Relaxed crystal structures

CaAgSi2 (Cmcm), relaxed in r2SCAN:
{"group": "Cmcm", "cell": {"a": 4.266, "b": 17.303, "c": 4.255}, "sites": [["Ca", "4c", 0, 0.1014, 0.25], ["Ag", "4c", 0, 0.7487, 0.25], ["Si", "4c", 0, 0.3347, 0.25], ["Si", "4c", 0, 0.4682, 0.25]]}

Ir2HfSi (Cmcm), relaxed in r2SCAN:
{"group": "Cmcm", "cell": {"a": 3.679, "b": 9.636, "c": 6.909}, "sites": [["Ir", "8f", 0, 0.1385, 0.0467], ["Hf", "4c", 0, 0.4437, 0.25], ["Si", "4c", 0, 0.7262, 0.25]]}

La2NiGaSi2 (Imm2), relaxed in r2SCAN:
{"group": "Imm2", "cell": {"a": 4.267, "b": 4.19, "c": 14.453}, "sites": [["La", "2a", 0, 0, 0], ["La", "2b", 0, 0.5, 0.2597], ["Ni", "2a", 0, 0, 0.4187], ["Ga", "2b", 0, 0.5, 0.6711], ["Si", "2a", 0, 0, 0.5783], ["Si", "2b", 0, 0.5, 0.8422]]}

Sc3CuSi2 (Pnma), relaxed in r2SCAN:
{"group": "Pnma", "cell": {"a": 10.612, "b": 3.968, "c": 10.482}, "sites": [["Sc", "4c", 0.0544, 0.25, 0.1204], ["Sc", "4c", 0.212, 0.25, 0.8037], ["Sc", "4c", 0.3734, 0.25, 0.0655], ["Cu", "4c", 0.1317, 0.25, 0.3638], ["Si", "4c", 0.3085, 0.25, 0.5019], ["Si", "4c", 0.4804, 0.25, 0.814]]}

Ir2HfSi (Pnma), relaxed in r2SCAN:
{"group": "Pnma", "cell": {"a": 6.801, "b": 6.939, "c": 5.207}, "sites": [["Ir", "8d", 0.1869, 0.046, 0.101], ["Hf", "4c", 0.0225, 0.25, 0.6236], ["Si", "4c", 0.3902, 0.25, 0.375]]}

CaAgSi2 (Cmcm), relaxed in r2SCAN:
{"group": "Cmcm", "cell": {"a": 4.284, "b": 18.763, "c": 3.939}, "sites": [["Ca", "4c", 0, 0.0987, 0.25], ["Ag", "4c", 0, 0.3347, 0.25], ["Si", "4c", 0, 0.4659, 0.25], ["Si", "4c", 0, 0.7542, 0.25]]}

CaAgSi2 (P21/m), relaxed in r2SCAN:
{"group": "P2_1/m", "cell": {"a": 4.512, "b": 3.826, "c": 9.825, "beta": 108.53}, "sites": [["Ca", "2e", 0.1346, 0.25, 0.1917], ["Ag", "2e", 0.2451, 0.25, 0.6624], ["Si", "2e", 0.463, 0.25, 0.929], ["Si", "2e", 0.667, 0.25, 0.522]]}
